Relaxed structures: I-42d AgAlTe2(101) on Pnma GeSe(001)

3 cells of AgAlTe2(101) on 3 of GeSe(001), with [13-1] along [010]; the film is strained by −1.2% and −3.0% in the plane and +2.2% along its normal. The learned potential PET-MAD placed the film on the substrate, for up to three pairs of terminations. DFT then relaxed up to 6 Å on each side of the interface, with the rest of the substrate held and the rest of the film rigid, and the same atoms of each slab alone.

The interface (24 Ag, 24 Al, 60 Ge, 60 Se and 48 Te atoms), relaxed in r2SCAN+rVV10:
216
Lattice="-11.3563 0 0 -3.7854 -10.9043 0 0 0 60.48" pbc="T T F"
Ge -12.302 -10.392 7.125
Ge -8.517 -10.392 7.125
Ge -4.731 -10.392 7.125
Se -8.52 -1.708 8.405
Se -4.735 -1.708 8.405
Se -0.949 -1.708 8.405
Se -14.194 -9.37 8.485
Se -10.409 -9.37 8.485
Se -6.623 -9.37 8.485
Ge -10.413 -6.803 8.95
Ge -6.627 -6.803 8.95
Ge -2.842 -6.803 8.95
Ge -10.414 -1.326 10.085
Ge -6.628 -1.326 10.085
Ge -2.843 -1.326 10.085
Se -12.305 -7.095 10.618
Se -8.52 -7.095 10.618
Se -4.734 -7.095 10.618
Se -10.409 -3.816 10.699
Se -6.623 -3.816 10.699
Se -2.838 -3.816 10.699
Ge -12.302 -9.614 11.27
Ge -8.517 -9.614 11.27
Ge -4.731 -9.614 11.27
Ge -12.301 -4.086 12.395
Ge -8.515 -4.086 12.395
Ge -4.73 -4.086 12.395
Se -14.195 -9.292 12.956
Se -10.41 -9.292 12.956
Se -6.625 -9.292 12.956
Se -8.517 -1.612 13.06
Se -4.732 -1.612 13.06
Se -0.946 -1.612 13.06
Ge -10.41 -6.796 13.539
Ge -6.625 -6.796 13.539
Ge -2.839 -6.796 13.539
Ge -10.41 -1.344 14.762
Ge -6.625 -1.344 14.762
Ge -2.839 -1.344 14.762
Se -12.303 -7.064 15.242
Se -8.517 -7.064 15.242
Se -4.732 -7.064 15.242
Se -10.41 -3.84 15.345
Se -6.625 -3.84 15.345
Se -2.839 -3.84 15.345
Ge -12.303 -9.56 15.825
Ge -8.517 -9.56 15.825
Ge -4.732 -9.56 15.825
Ge -12.303 -4.108 17.048
Ge -8.517 -4.108 17.048
Ge -4.732 -4.108 17.048
Se -14.195 -9.292 17.528
Se -10.41 -9.292 17.528
Se -6.625 -9.292 17.528
Se -8.517 -1.612 17.631
Se -4.732 -1.612 17.631
Se -0.946 -1.612 17.631
Ge -10.41 -6.796 18.111
Ge -6.625 -6.796 18.111
Ge -2.839 -6.796 18.111
Ge -10.41 -1.344 19.333
Ge -6.625 -1.344 19.333
Ge -2.839 -1.344 19.333
Se -12.303 -7.064 19.813
Se -8.517 -7.064 19.813
Se -4.732 -7.064 19.813
Se -10.41 -3.84 19.916
Se -6.625 -3.84 19.916
Se -2.839 -3.84 19.916
Ge -12.303 -9.56 20.396
Ge -8.517 -9.56 20.396
Ge -4.732 -9.56 20.396
Ge -12.303 -4.108 21.619
Ge -8.517 -4.108 21.619
Ge -4.732 -4.108 21.619
Se -14.195 -9.292 22.099
Se -10.41 -9.292 22.099
Se -6.625 -9.292 22.099
Se -8.517 -1.612 22.202
Se -4.732 -1.612 22.202
Se -0.946 -1.612 22.202
Ge -10.41 -6.796 22.682
Ge -6.625 -6.796 22.682
Ge -2.839 -6.796 22.682
Ge -10.41 -1.344 23.904
Ge -6.625 -1.344 23.904
Ge -2.839 -1.344 23.904
Se -12.303 -7.064 24.384
Se -8.517 -7.064 24.384
Se -4.732 -7.064 24.384
Se -10.372 -3.84 24.468
Se -6.617 -3.839 24.492
Se -2.816 -3.846 24.497
Ge -12.347 -9.552 25.001
Ge -4.718 -9.55 25.041
Ge -8.524 -9.549 25.038
Ge -12.257 -4.158 26.162
Ge -8.505 -4.154 26.187
Ge -4.712 -4.143 26.166
Se -10.477 -9.278 26.68
Se -6.597 -9.305 26.734
Se -4.713 -1.617 26.743
Se -14.198 -9.264 26.77
Se -8.503 -1.591 26.846
Se -0.859 -1.626 26.768
Ge -10.277 -6.788 27.256
Ge -2.936 -6.777 27.311
Ge -6.748 -6.854 27.478
Ge -2.788 -1.311 28.421
Ge -10.404 -1.327 28.528
Ge -6.549 -1.299 28.473
Se -2.763 -3.933 28.752
Se -12.237 -7.034 28.941
Se -8.654 -7.417 28.988
Se -6.647 -3.847 28.957
Se -4.743 -7.144 29.099
Se -10.243 -3.878 29.092
Ge -12.265 -4.885 30.188
Ge -4.662 -4.85 30.238
Ge -8.347 -3.394 30.718
Ag -10.475 -7.771 31.199
Te -12.893 -9.346 31.833
Ag -8.86 -1.145 31.776
Te -3.043 -1.752 31.893
Te -8.333 -5.727 32.024
Ag -2.558 -4.429 32.295
Ag -11.104 -5.124 32.611
Ag -3.845 -8.734 33.118
Ag -5.437 -1.256 33.063
Te -9.33 -9.435 33.509
Te -10.73 -2.417 33.577
Te -4.386 -6.058 33.663
Al -1.83 -1.636 34.138
Al -11.828 -9.028 34.173
Al -6.888 -5.256 34.19
Te -5.449 -10.045 34.921
Te -11.824 -6.475 34.919
Te -6.767 -2.746 34.886
Al -7.813 -9.193 35.628
Al -9.157 -1.97 35.612
Al -2.794 -5.569 35.676
Te -12.727 -10.356 36.229
Te -7.68 -6.66 36.241
Te -2.636 -3.031 36.219
Ag -3.873 -9.507 37.103
Ag -10.182 -5.872 37.103
Ag -5.134 -2.238 37.103
Te -8.672 -10.477 37.781
Te -3.625 -6.843 37.781
Te -9.934 -3.208 37.781
Ag -11.26 -9.844 38.501
Ag -6.212 -6.209 38.501
Ag -1.165 -2.574 38.501
Te -4.771 -10.854 39.338
Te -11.081 -7.219 39.338
Te -6.033 -3.584 39.338
Al -7.199 -10.152 39.921
Al -13.508 -6.517 39.921
Al -8.46 -2.882 39.921
Te -7.137 -7.653 40.657
Te -2.09 -4.018 40.657
Te -8.399 -0.384 40.657
Al -14.54 -10.464 41.381
Al -9.492 -6.829 41.381
Al -4.445 -3.194 41.381
Te -3.027 -7.925 41.944
Te -9.336 -4.29 41.944
Te -4.289 -0.655 41.944
Ag -10.565 -10.773 42.837
Ag -5.517 -7.138 42.837
Ag -11.826 -3.503 42.837
Te -10.317 -8.108 43.514
Te -5.269 -4.474 43.514
Te -11.579 -0.839 43.514
Ag -12.905 -7.475 44.234
Ag -7.857 -3.84 44.234
Ag -2.81 -0.205 44.234
Te -6.416 -8.485 45.071
Te -12.725 -4.85 45.071
Te -7.678 -1.215 45.071
Al -8.843 -7.783 45.654
Al -3.796 -4.148 45.654
Al -10.105 -0.513 45.654
Te -13.829 -8.919 46.39
Te -8.782 -5.284 46.39
Te -3.735 -1.649 46.39
Al -4.828 -8.095 47.114
Al -11.137 -4.46 47.114
Al -6.09 -0.825 47.114
Te -9.719 -9.191 47.677
Te -4.672 -5.556 47.677
Te -10.981 -1.921 47.677
Ag -12.191 -8.321 48.57
Ag -7.144 -4.686 48.57
Ag -2.097 -1.052 48.57
Te -5.684 -9.293 49.266
Te -11.993 -5.658 49.266
Te -6.946 -2.023 49.266
Ag -8.343 -8.896 50.063
Ag -3.296 -5.261 50.063
Ag -9.605 -1.627 50.063
Te -13.218 -9.799 50.671
Te -8.171 -6.164 50.671
Te -3.124 -2.529 50.671
Al -4.24 -8.915 51.442
Al -10.549 -5.28 51.442
Al -5.502 -1.646 51.442
Al -11.28 -8.921 52.089
Al -6.233 -5.287 52.089
Al -1.185 -1.652 52.089
Te -9.06 -10.133 52.425
Te -4.013 -6.498 52.425
Te -10.322 -2.864 52.425
Te -5.186 -10.376 53.352
Te -11.495 -6.741 53.352
Te -6.448 -3.106 53.352

The strained slab of I-42d AgAlTe2(101) alone (24 Ag, 24 Al and 48 Te atoms), relaxed in r2SCAN+rVV10:
96
Lattice="-11.3563 0 0 -3.7854 -10.9043 0 0 0 35.84" pbc="T T F"
Te -12.894 -8.9 7.083
Te -7.847 -5.266 7.083
Te -2.8 -1.632 7.084
Ag -8.571 -7.648 7.891
Ag -3.523 -4.014 7.89
Ag -9.833 -0.379 7.891
Ag -3.834 -8.912 8.534
Ag -10.143 -5.278 8.534
Ag -5.096 -1.643 8.534
Te -9.448 -9.823 9.087
Te -4.4 -6.188 9.086
Te -10.71 -2.553 9.087
Al -11.913 -8.951 9.48
Al -6.866 -5.316 9.48
Al -1.819 -1.681 9.48
Te -5.482 -10.095 10.345
Te -11.792 -6.461 10.345
Te -6.744 -2.826 10.345
Al -7.84 -9.206 11.058
Al -2.793 -5.572 11.058
Al -9.102 -1.937 11.058
Te -12.728 -10.306 11.592
Te -7.68 -6.671 11.592
Te -2.633 -3.036 11.593
Ag -3.866 -9.507 12.508
Ag -10.175 -5.872 12.508
Ag -5.128 -2.238 12.508
Te -8.665 -10.477 13.186
Te -3.618 -6.843 13.186
Te -9.927 -3.208 13.186
Ag -11.253 -9.844 13.906
Ag -6.206 -6.209 13.906
Ag -1.159 -2.574 13.906
Te -4.765 -10.854 14.743
Te -11.074 -7.219 14.743
Te -6.027 -3.584 14.743
Al -7.192 -10.152 15.326
Al -13.501 -6.517 15.326
Al -8.454 -2.882 15.326
Te -7.131 -7.653 16.061
Te -2.083 -4.018 16.061
Te -8.393 -0.384 16.061
Al -14.533 -10.464 16.786
Al -9.486 -6.829 16.786
Al -4.438 -3.194 16.786
Te -3.021 -7.925 17.348
Te -9.33 -4.29 17.348
Te -4.282 -0.655 17.348
Ag -10.558 -10.773 18.241
Ag -5.511 -7.138 18.241
Ag -11.82 -3.503 18.241
Te -10.31 -8.108 18.919
Te -5.263 -4.474 18.919
Te -11.572 -0.839 18.919
Ag -12.898 -7.475 19.639
Ag -7.851 -3.84 19.639
Ag -2.803 -0.205 19.639
Te -6.41 -8.485 20.476
Te -12.719 -4.85 20.476
Te -7.672 -1.215 20.476
Al -8.837 -7.783 21.059
Al -3.79 -4.148 21.059
Al -10.099 -0.513 21.059
Te -13.823 -8.919 21.794
Te -8.775 -5.284 21.794
Te -3.728 -1.649 21.794
Al -4.822 -8.095 22.519
Al -11.131 -4.46 22.519
Al -6.083 -0.825 22.519
Te -9.713 -9.191 23.081
Te -4.665 -5.556 23.081
Te -10.974 -1.921 23.081
Ag -12.185 -8.321 23.975
Ag -7.137 -4.686 23.975
Ag -2.09 -1.052 23.975
Te -5.677 -9.293 24.671
Te -11.987 -5.658 24.671
Te -6.939 -2.023 24.671
Ag -8.337 -8.896 25.467
Ag -3.29 -5.261 25.467
Ag -9.599 -1.627 25.467
Te -13.212 -9.799 26.076
Te -8.165 -6.164 26.076
Te -3.117 -2.529 26.076
Al -4.234 -8.915 26.846
Al -10.543 -5.28 26.846
Al -5.495 -1.646 26.846
Al -11.273 -8.921 27.493
Al -6.226 -5.287 27.493
Al -1.179 -1.652 27.493
Te -9.054 -10.133 27.829
Te -4.007 -6.498 27.829
Te -10.316 -2.864 27.829
Te -5.18 -10.376 28.757
Te -11.489 -6.741 28.757
Te -6.442 -3.106 28.757

The interface (24 Ag, 24 Al, 60 Ge, 60 Se and 48 Te atoms), relaxed in r2SCAN+rVV10:
216
Lattice="-11.3563 0 0 -3.7854 -10.9043 0 0 0 60.48" pbc="T T F"
Ge -12.302 -10.392 7.025
Ge -8.517 -10.392 7.025
Ge -4.731 -10.392 7.025
Se -8.52 -1.708 8.306
Se -4.735 -1.708 8.306
Se -0.949 -1.708 8.306
Se -14.194 -9.37 8.386
Se -10.409 -9.37 8.386
Se -6.623 -9.37 8.386
Ge -10.413 -6.803 8.85
Ge -6.627 -6.803 8.85
Ge -2.842 -6.803 8.85
Ge -10.414 -1.326 9.986
Ge -6.628 -1.326 9.986
Ge -2.843 -1.326 9.986
Se -12.305 -7.095 10.519
Se -8.52 -7.095 10.519
Se -4.734 -7.095 10.519
Se -10.409 -3.816 10.6
Se -6.623 -3.816 10.6
Se -2.838 -3.816 10.6
Ge -12.302 -9.614 11.171
Ge -8.517 -9.614 11.171
Ge -4.731 -9.614 11.171
Ge -12.301 -4.086 12.296
Ge -8.515 -4.086 12.296
Ge -4.73 -4.086 12.296
Se -14.195 -9.292 12.857
Se -10.41 -9.292 12.857
Se -6.625 -9.292 12.857
Se -8.517 -1.612 12.961
Se -4.732 -1.612 12.961
Se -0.946 -1.612 12.961
Ge -10.41 -6.796 13.44
Ge -6.625 -6.796 13.44
Ge -2.839 -6.796 13.44
Ge -10.41 -1.344 14.663
Ge -6.625 -1.344 14.663
Ge -2.839 -1.344 14.663
Se -12.303 -7.064 15.143
Se -8.517 -7.064 15.143
Se -4.732 -7.064 15.143
Se -10.41 -3.84 15.246
Se -6.625 -3.84 15.246
Se -2.839 -3.84 15.246
Ge -12.303 -9.56 15.726
Ge -8.517 -9.56 15.726
Ge -4.732 -9.56 15.726
Ge -12.303 -4.108 16.949
Ge -8.517 -4.108 16.949
Ge -4.732 -4.108 16.949
Se -14.195 -9.292 17.428
Se -10.41 -9.292 17.428
Se -6.625 -9.292 17.428
Se -8.517 -1.612 17.532
Se -4.732 -1.612 17.532
Se -0.946 -1.612 17.532
Ge -10.41 -6.796 18.011
Ge -6.625 -6.796 18.011
Ge -2.839 -6.796 18.011
Ge -10.41 -1.344 19.234
Ge -6.625 -1.344 19.234
Ge -2.839 -1.344 19.234
Se -12.303 -7.064 19.714
Se -8.517 -7.064 19.714
Se -4.732 -7.064 19.714
Se -10.41 -3.84 19.817
Se -6.625 -3.84 19.817
Se -2.839 -3.84 19.817
Ge -12.303 -9.56 20.297
Ge -8.517 -9.56 20.297
Ge -4.732 -9.56 20.297
Ge -12.303 -4.108 21.52
Ge -8.517 -4.108 21.52
Ge -4.732 -4.108 21.52
Se -14.195 -9.292 21.999
Se -10.41 -9.292 21.999
Se -6.625 -9.292 21.999
Se -8.517 -1.612 22.103
Se -4.732 -1.612 22.103
Se -0.946 -1.612 22.103
Ge -10.41 -6.796 22.582
Ge -6.625 -6.796 22.582
Ge -2.839 -6.796 22.582
Ge -10.41 -1.344 23.805
Ge -6.625 -1.344 23.805
Ge -2.839 -1.344 23.805
Se -12.303 -7.064 24.285
Se -8.517 -7.064 24.285
Se -4.732 -7.064 24.285
Se -10.416 -3.84 24.422
Se -6.619 -3.845 24.361
Se -2.84 -3.841 24.401
Ge -12.292 -9.556 24.897
Ge -4.757 -9.556 24.94
Ge -8.497 -9.549 24.912
Ge -12.319 -4.207 26.08
Ge -4.752 -4.198 26.069
Ge -8.493 -4.139 26.073
Se -14.171 -9.314 26.579
Se -10.39 -9.268 26.63
Se -6.663 -9.27 26.631
Se -8.52 -1.574 26.605
Se -4.706 -1.637 26.724
Se -0.988 -1.669 26.824
Ge -10.454 -6.776 27.24
Ge -2.942 -6.823 27.219
Ge -6.45 -6.794 27.286
Ge -6.669 -1.049 28.24
Ge -10.356 -1.276 28.385
Ge -2.863 -1.454 28.503
Se -10.404 -3.877 28.706
Se -12.357 -7.179 28.848
Se -4.683 -7.355 28.867
Se -8.485 -7.088 28.967
Se -6.6 -3.651 29.011
Se -3.026 -4.045 29.052
Ge -8.576 -4.87 29.937
Ge -12.26 -4.959 30.252
Ge -4.779 -3.456 30.717
Te -11.201 -9.404 31.653
Te -1.009 -2.092 31.676
Te -5.707 -5.69 31.922
Al -8.187 -4.788 32.421
Al -3.471 -1.663 32.409
Te -7.266 -9.931 32.493
Te -8.316 -2.223 32.781
Al -13.123 -8.576 33.035
Te -13.38 -6.03 33.105
Al -9.474 -9.046 33.541
Al -10.72 -1.706 33.658
Al -4.318 -5.292 34.11
Te -9.148 -6.473 34.168
Te -14.629 -10.083 34.431
Te -4.33 -2.744 34.61
Ag -5.977 -9.425 34.878
Ag -6.945 -1.887 35.144
Ag -11.585 -5.687 35.209
Te -10.28 -10.129 35.825
Te -11.466 -3.003 35.828
Te -5.299 -6.789 35.961
Ag -12.906 -9.55 36.533
Ag -7.871 -5.894 36.572
Ag -2.59 -2.271 36.692
Te -6.417 -10.542 37.425
Te -12.726 -6.907 37.425
Te -7.679 -3.272 37.425
Al -8.844 -9.84 38.008
Al -3.797 -6.205 38.008
Al -10.106 -2.571 38.008
Te -8.783 -7.341 38.744
Te -3.736 -3.707 38.744
Te -10.045 -0.072 38.744
Al -4.829 -10.152 39.468
Al -11.138 -6.517 39.468
Al -6.09 -2.883 39.468
Te -4.673 -7.613 40.031
Te -10.982 -3.978 40.031
Te -5.934 -0.344 40.031
Ag -12.21 -10.461 40.924
Ag -7.163 -6.827 40.924
Ag -2.116 -3.192 40.924
Te -11.962 -7.797 41.601
Te -6.915 -4.162 41.601
Te -1.868 -0.527 41.601
Ag -8.241 -10.798 42.321
Ag -3.194 -7.163 42.321
Ag -9.503 -3.528 42.321
Te -8.062 -8.173 43.158
Te -3.014 -4.538 43.158
Te -9.324 -0.903 43.158
Al -10.489 -7.471 43.741
Al -5.442 -3.836 43.741
Al -0.394 -0.202 43.741
Te -4.119 -8.607 44.477
Te -10.428 -4.972 44.477
Te -5.38 -1.338 44.477
Al -6.474 -7.783 45.202
Al -12.783 -4.148 45.202
Al -7.735 -0.513 45.202
Te -11.365 -8.879 45.764
Te -6.317 -5.244 45.764
Te -1.27 -1.609 45.764
Ag -13.855 -8.092 46.657
Ag -8.808 -4.457 46.657
Ag -3.76 -0.823 46.657
Te -7.298 -9.062 47.335
Te -2.251 -5.428 47.335
Te -8.56 -1.793 47.335
Ag -9.886 -8.429 48.054
Ag -4.838 -4.794 48.054
Ag -11.148 -1.159 48.054
Te -3.414 -9.431 48.918
Te -9.723 -5.796 48.918
Te -4.676 -2.162 48.918
Al -5.837 -8.71 49.468
Al -12.146 -5.075 49.468
Al -7.099 -1.44 49.468
Te -10.883 -9.82 50.208
Te -5.836 -6.185 50.208
Te -12.145 -2.551 50.208
Al -13.258 -9.071 51.045
Al -8.211 -5.437 51.045
Al -3.163 -1.802 51.045
Te -6.957 -10.074 51.405
Te -13.266 -6.439 51.405
Te -8.219 -2.805 51.405
Ag -9.256 -8.547 52.004
Ag -4.209 -4.912 52.004
Ag -10.518 -1.277 52.004
Ag -4.639 -9.91 52.622
Ag -10.948 -6.276 52.622
Ag -5.901 -2.641 52.622
Te -13.52 -10.014 53.442
Te -8.473 -6.38 53.442
Te -3.425 -2.745 53.442

The strained slab of I-42d AgAlTe2(101) alone (24 Ag, 24 Al and 48 Te atoms), relaxed in r2SCAN+rVV10:
96
Lattice="-11.3563 0 0 -3.7854 -10.9043 0 0 0 35.84" pbc="T T F"
Te -11.068 -9.453 7.069
Te -6.02 -5.819 7.068
Te -0.973 -2.183 7.069
Te -7.059 -9.624 8.055
Te -13.369 -5.99 8.056
Te -8.321 -2.356 8.056
Al -13.045 -8.51 8.324
Al -7.997 -4.875 8.324
Al -2.95 -1.241 8.325
Al -9.412 -8.989 8.996
Al -4.365 -5.355 8.996
Al -10.674 -1.72 8.997
Te -14.475 -10.074 9.751
Te -9.428 -6.439 9.751
Te -4.38 -2.804 9.751
Ag -5.698 -9.221 10.437
Ag -12.007 -5.587 10.437
Ag -6.959 -1.952 10.437
Te -10.256 -10.216 11.175
Te -5.209 -6.582 11.175
Te -11.518 -2.947 11.175
Ag -12.832 -9.535 11.919
Ag -7.785 -5.901 11.919
Ag -2.738 -2.266 11.919
Te -6.433 -10.53 12.755
Te -12.742 -6.896 12.755
Te -7.695 -3.261 12.755
Al -8.86 -9.829 13.338
Al -3.813 -6.194 13.338
Al -10.122 -2.559 13.338
Te -8.799 -7.33 14.074
Te -3.751 -3.695 14.074
Te -10.06 -0.06 14.074
Al -4.845 -10.14 14.798
Al -11.154 -6.506 14.798
Al -6.106 -2.871 14.798
Te -4.689 -7.601 15.36
Te -10.998 -3.967 15.36
Te -5.95 -0.332 15.36
Ag -12.226 -10.45 16.253
Ag -7.179 -6.815 16.253
Ag -2.131 -3.18 16.253
Te -11.978 -7.785 16.931
Te -6.931 -4.15 16.931
Te -1.884 -0.516 16.931
Ag -8.257 -10.786 17.651
Ag -3.21 -7.152 17.651
Ag -9.519 -3.517 17.651
Te -8.078 -8.161 18.488
Te -3.03 -4.527 18.488
Te -9.34 -0.892 18.488
Al -10.505 -7.46 19.071
Al -5.458 -3.825 19.071
Al -0.41 -0.19 19.071
Te -4.134 -8.596 19.807
Te -10.444 -4.961 19.807
Te -5.396 -1.326 19.807
Al -6.489 -7.771 20.531
Al -1.442 -4.137 20.531
Al -7.751 -0.502 20.531
Te -11.381 -8.867 21.093
Te -6.333 -5.232 21.093
Te -1.286 -1.598 21.093
Ag -13.871 -8.081 21.986
Ag -8.824 -4.446 21.986
Ag -3.776 -0.811 21.986
Te -7.314 -9.051 22.664
Te -2.267 -5.416 22.664
Te -8.576 -1.781 22.664
Ag -9.902 -8.417 23.384
Ag -4.854 -4.783 23.384
Ag -11.163 -1.148 23.384
Te -3.43 -9.42 24.247
Te -9.739 -5.785 24.247
Te -4.692 -2.15 24.247
Al -5.853 -8.698 24.798
Al -12.162 -5.064 24.798
Al -7.115 -1.429 24.798
Te -10.899 -9.809 25.537
Te -5.852 -6.174 25.537
Te -12.161 -2.539 25.537
Al -13.274 -9.06 26.375
Al -8.227 -5.425 26.375
Al -3.179 -1.79 26.375
Te -6.973 -10.063 26.734
Te -13.282 -6.428 26.734
Te -8.235 -2.793 26.734
Ag -9.272 -8.535 27.334
Ag -4.225 -4.9 27.334
Ag -10.534 -1.266 27.334
Ag -4.655 -9.899 27.951
Ag -10.964 -6.264 27.951
Ag -5.917 -2.629 27.951
Te -13.536 -10.003 28.772
Te -8.488 -6.368 28.772
Te -3.441 -2.733 28.772
